Relaxed structures: P63/mmc Ti(0001) on I4/mmm WSi2(110)

7 cells of Ti(0001) on 3 of WSi2(110), with [1-540] along [001]; the film is strained by +1.2% and +0.5% in the plane and −0.5% along its normal. The learned potential PET-MAD placed the film on the substrate, for up to three pairs of terminations. DFT then relaxed up to 6 Å on each side of the interface, with the rest of the substrate held and the rest of the film rigid, and the same atoms of each slab alone.

The interface (Si36Ti35W18), relaxed in r2SCAN+rVV10:
89
Lattice="-6.7392 3.917 0 -0.0454 -7.834 0 0 0 35.84" pbc="T T F"
Si -1.142 -7.191 6.573
Si -5.687 -4.552 6.574
Si -1.179 -4.552 6.574
Si -3.374 -3.274 6.573
Si -3.411 -0.635 6.574
Si -5.605 0.643 6.573
W -3.412 -5.875 6.732
W -5.643 -1.958 6.732
W -1.135 -1.958 6.732
Si -2.292 -6.527 8.857
Si -4.537 -5.221 8.855
W -6.783 -3.915 8.93
W -2.275 -3.915 8.93
Si -4.523 -2.61 8.857
Si -0.015 -2.61 8.857
Si -6.768 -1.304 8.855
Si -2.26 -1.304 8.855
W -4.507 0.002 8.93
Si -1.162 -4.565 11.134
Si -3.392 -3.269 11.134
W -5.646 -1.958 11.134
W -1.138 -1.958 11.134
Si -3.393 -0.648 11.134
Si -5.623 0.648 11.134
Si -1.115 0.648 11.134
W -3.37 1.958 11.134
Si -5.624 3.269 11.134
Si -2.296 -6.523 13.383
Si -4.538 -5.219 13.383
W -6.779 -3.914 13.391
W -2.276 -3.914 13.398
Si -4.525 -2.602 13.406
Si -0.022 -2.606 13.409
Si -6.758 -1.303 13.402
Si -2.256 -1.309 13.403
W -4.509 0.004 13.397
W -3.423 -5.856 15.615
Si -1.103 0.639 15.613
Si -5.654 -4.568 15.696
Si -1.145 -4.56 15.674
Si -3.397 -3.25 15.705
W -5.643 -1.958 15.672
W -1.139 -1.956 15.66
Si -3.393 -0.652 15.683
Si -5.637 0.665 15.695
Si -2.275 -6.524 17.684
W -2.224 -3.926 17.876
W -0.027 -0.037 17.873
W -4.524 0.052 17.874
Si -4.456 -5.175 17.978
Si -6.757 -1.406 17.976
Si -2.313 -1.248 18.003
Si -4.528 -2.612 18.08
Si -0.03 -2.601 18.067
Ti -2.275 1.221 20.118
Ti -0.309 -4.204 20.242
Ti -4.108 -1.05 20.246
Ti -5.258 1.803 20.238
Ti -3.34 -3.839 20.268
Ti -6.134 -3.104 20.271
Ti -1.249 -1.614 20.294
Ti -1.939 -4.961 22.482
Ti -4.898 -4.359 22.522
Ti -2.91 -2.151 22.515
Ti -5.788 -1.518 22.513
Ti -1.02 0.138 22.502
Ti -3.836 0.724 22.474
Ti -6.754 1.244 22.573
Ti -0.356 -4.344 24.804
Ti -3.251 -3.784 24.804
Ti -6.145 -3.225 24.804
Ti -1.306 -1.546 24.804
Ti -4.2 -0.986 24.804
Ti -2.256 1.252 24.804
Ti -5.15 1.811 24.804
Ti -1.967 -4.914 27.149
Ti -4.862 -4.355 27.149
Ti -0.022 -2.676 27.149
Ti -2.917 -2.116 27.149
Ti -5.812 -1.557 27.149
Ti -0.972 0.122 27.149
Ti -3.867 0.681 27.149
Ti -0.363 -4.35 29.309
Ti -3.257 -3.79 29.309
Ti -6.152 -3.231 29.309
Ti -1.312 -1.552 29.309
Ti -4.207 -0.992 29.309
Ti -2.262 1.246 29.309
Ti -5.157 1.806 29.309

The strained slab of P63/mmc Ti(0001) alone (Ti35), relaxed in r2SCAN+rVV10:
35
Lattice="-6.7392 3.917 0 -0.0454 -7.834 0 0 0 22.4" pbc="T T F"
Ti -0.335 -4.301 6.72
Ti -3.229 -3.741 6.722
Ti -6.124 -3.182 6.721
Ti -1.285 -1.502 6.72
Ti -4.178 -0.942 6.722
Ti -2.234 1.296 6.719
Ti -5.129 1.855 6.72
Ti -1.941 -4.871 8.86
Ti -4.838 -4.311 8.86
Ti -2.892 -2.072 8.86
Ti -5.787 -1.512 8.86
Ti -0.949 0.167 8.859
Ti -3.841 0.728 8.859
Ti -6.737 1.286 8.858
Ti -2.278 -6.534 11.204
Ti -0.333 -4.295 11.204
Ti -3.227 -3.736 11.204
Ti -6.122 -3.176 11.204
Ti -1.282 -1.497 11.204
Ti -4.177 -0.938 11.204
Ti -5.127 1.86 11.204
Ti -1.944 -4.866 13.549
Ti -4.839 -4.306 13.549
Ti -2.894 -2.068 13.549
Ti -5.788 -1.508 13.549
Ti -0.949 0.171 13.549
Ti -3.844 0.73 13.549
Ti -6.738 1.29 13.549
Ti -0.339 -4.301 15.709
Ti -3.234 -3.741 15.709
Ti -6.129 -3.182 15.709
Ti -1.289 -1.503 15.709
Ti -4.184 -0.944 15.709
Ti -2.239 1.295 15.709
Ti -5.134 1.854 15.709
